Relaxed crystal structures

NaCo3Se3 (P63/m), relaxed in r2SCAN:
{"group": "P6_3/m", "cell": {"a": 8.441, "c": 4.205}, "sites": [["Na", "2c", "1/3", "2/3", 0.25], ["Co", "6h", 0.1504, 0.1852, 0.25], ["Se", "6h", 0.363, 0.0668, 0.25]]}

Na2Co3Fe3Se6 (P3), relaxed in r2SCAN:
{"group": "P3", "cell": {"a": 8.506, "c": 8.588}, "sites": [["Na", "1a", 0, 0, 0], ["Na", "1a", 0, 0, 0.4774], ["Na", "1b", "1/3", "2/3", 0.2191], ["Na", "1b", "1/3", "2/3", 0.7328], ["Co", "3d", 0.481, 0.1829, 0.9866], ["Co", "3d", 0.4827, 0.1847, 0.4908], ["Fe", "3d", 0.4976, 0.3729, 0.7212], ["Fe", "3d", 0.5142, 0.3685, 0.2245], ["Se", "3d", 0.0336, 0.6307, 0.4757], ["Se", "3d", 0.0337, 0.6316, 0.9782], ["Se", "3d", 0.3029, 0.037, 0.2353], ["Se", "3d", 0.3041, 0.0372, 0.7374]]}

Li4FeCoN2 (P-3m1), relaxed in r2SCAN:
{"group": "P-3m1", "cell": {"a": 3.744, "c": 7.182}, "sites": [["Co", "1a", 0, 0, 0], ["Fe", "1b", 0, 0, 0.5], ["N", "2c", 0, 0, 0.2475], ["Li", "2d", "1/3", "2/3", 0.2854], ["Li", "2d", "1/3", "2/3", 0.8075]]}

Mn4CoSb4 (C2/m), relaxed in r2SCAN:
{"group": "C2/m", "cell": {"a": 13.118, "b": 4.077, "c": 8.278, "beta": 126.56}, "sites": [["Mn", "4i", 0.319, 0, 0.6581], ["Mn", "4i", 0.4149, 0, 0.0701], ["Co", "2a", 0, 0, 0], ["Sb", "4i", 0.0454, 0, 0.3565], ["Sb", "4i", 0.2501, 0, 0.1949]]}

Mn4CoCSb4 (I4/m), relaxed in r2SCAN:
{"group": "I4/m", "cell": {"a": 9.889, "c": 3.919}, "sites": [["Co", "2a", 0, 0, 0], ["C", "2b", 0, 0, 0.5], ["Mn", "8h", 0.324, 0.4, 0], ["Sb", "8h", 0.0721, 0.2797, 0]]}

Mn4CoBi2 (I4/mcm), relaxed in r2SCAN:
{"group": "I4/mcm", "cell": {"a": 10.448, "c": 4.879}, "sites": [["Co", "4a", 0, 0, 0.25], ["Mn", "16k", 0.0816, 0.1908, 0], ["Bi", "8h", 0.1425, 0.6425, 0]]}

Mn4CoSb2 (I4/mcm), relaxed in r2SCAN:
{"group": "I4/mcm", "cell": {"a": 10.162, "c": 4.812}, "sites": [["Co", "4a", 0, 0, 0.25], ["Mn", "16k", 0.0823, 0.1991, 0], ["Sb", "8h", 0.1464, 0.6464, 0]]}

Fe4CoBi2 (I4/mcm), relaxed in r2SCAN:
{"group": "I4/mcm", "cell": {"a": 10.477, "c": 4.409}, "sites": [["Co", "4a", 0, 0, 0.25], ["Fe", "16k", 0.0824, 0.1883, 0], ["Bi", "8h", 0.1425, 0.6425, 0]]}

Mn4CoAs4 (I4/m), relaxed in r2SCAN:
{"group": "I4/m", "cell": {"a": 9.269, "c": 3.508}, "sites": [["Co", "2a", 0, 0, 0], ["Mn", "8h", 0.3038, 0.3813, 0], ["As", "8h", 0.0595, 0.2649, 0]]}

Mn4CoPb2 (I4/mcm), relaxed in r2SCAN:
{"group": "I4/mcm", "cell": {"a": 10.527, "c": 4.771}, "sites": [["Co", "4a", 0, 0, 0.25], ["Mn", "16k", 0.0798, 0.1923, 0], ["Pb", "8h", 0.1418, 0.6418, 0]]}
